Relaxed structures: Si0.625Ge0.375/Si0.3125Ge0.6875 on Ge(001)

Each layer is strained to the substrate's lattice, and an alloy is one quasirandom cell.

A superlattice of the two layers (Ge50Si46), relaxed in r2SCAN:
96
Lattice="7.9903 0 0 0 7.9903 0 0 0 32.7556" pbc="T T T"
Si 0.003 0.011 0.731
Ge 3.994 0.034 0.703
Si 0.038 3.986 0.701
Ge 3.957 3.963 0.671
Si 6.019 0.032 2.048
Ge 6.02 3.962 2.032
Si 1.973 0.009 2.057
Si 1.973 3.986 2.065
Si 1.983 1.991 3.389
Si 6.009 1.974 3.405
Si 1.989 5.999 3.364
Ge 6.004 6.016 3.399
Si 0.003 1.989 4.74
Si 3.994 1.988 4.677
Si 0.04 5.998 4.739
Si 3.958 5.999 4.693
Si 0.03 3.999 6.042
Ge 3.964 3.991 6.031
Ge 3.987 0.001 6.059
Si 0.008 7.984 6.068
Si 1.971 0.023 7.404
Si 1.972 3.971 7.403
Ge 6.019 4.028 7.399
Si 6.018 7.958 7.4
Si 1.982 1.993 8.722
Ge 6.011 1.97 8.749
Ge 2.01 5.997 8.746
Si 5.982 6.02 8.774
Ge 3.958 1.989 10.093
Si 4.014 6.002 10.1
Ge 0.041 1.99 10.152
Ge 7.971 6.002 10.157
Si 0.01 0.003 11.528
Si 0.027 3.994 11.499
Ge 3.968 4.021 11.475
Ge 3.986 7.965 11.505
Si 6.02 0.026 12.837
Ge 6.021 3.968 12.845
Si 1.971 4.007 12.852
Si 1.971 7.98 12.866
Si 1.988 2 14.161
Si 6.002 1.966 14.198
Si 1.98 5.991 14.189
Ge 6.012 6.026 14.209
Si 0.011 1.99 15.518
Si 3.985 1.991 15.468
Si 3.963 5.999 15.498
Si 0.034 6 15.567
Ge 3.956 0.008 16.849
Si 0.004 3.98 16.841
Ge 3.991 3.987 16.828
Si 0.037 0.015 16.871
Si 1.977 0.016 18.232
Ge 6.013 0.009 18.214
Ge 1.97 3.978 18.228
Ge 6.019 3.987 18.224
Ge 2.012 1.967 19.644
Ge 1.986 6.022 19.59
Ge 6.002 5.998 19.622
Ge 5.976 1.992 19.653
Si 3.992 1.993 21.018
Ge 0.011 6.025 21.034
Ge 3.983 5.997 21.007
Ge 0 1.967 21.062
Ge 3.989 0.027 22.405
Ge 0.006 4.008 22.426
Ge 3.983 3.968 22.399
Si 0.003 7.979 22.43
Ge 1.969 0.003 23.821
Ge 1.997 3.992 23.846
Ge 5.988 4.02 23.819
Ge 6.018 7.964 23.797
Si 1.961 1.993 25.196
Ge 6.03 1.989 25.2
Si 2.016 5.998 25.189
Si 5.973 6.001 25.193
Ge 3.965 1.987 26.53
Si 3.992 6.004 26.505
Si 0.031 1.995 26.575
Ge 0.004 5.996 26.551
Si 0.028 0.024 27.913
Si 0.006 3.971 27.895
Ge 3.991 4.029 27.888
Ge 3.967 7.956 27.919
Ge 6.024 0.005 29.28
Ge 1.97 4 29.281
Ge 6.023 3.99 29.274
Si 1.968 7.986 29.273
Ge 2.015 1.964 30.663
Ge 5.977 1.999 30.706
Ge 1.972 6.027 30.665
Ge 6.02 5.992 30.687
Ge 0.017 1.99 32.101
Si 3.981 1.989 32.051
Ge 0.009 6.001 32.13
Ge 3.989 6.003 32.053
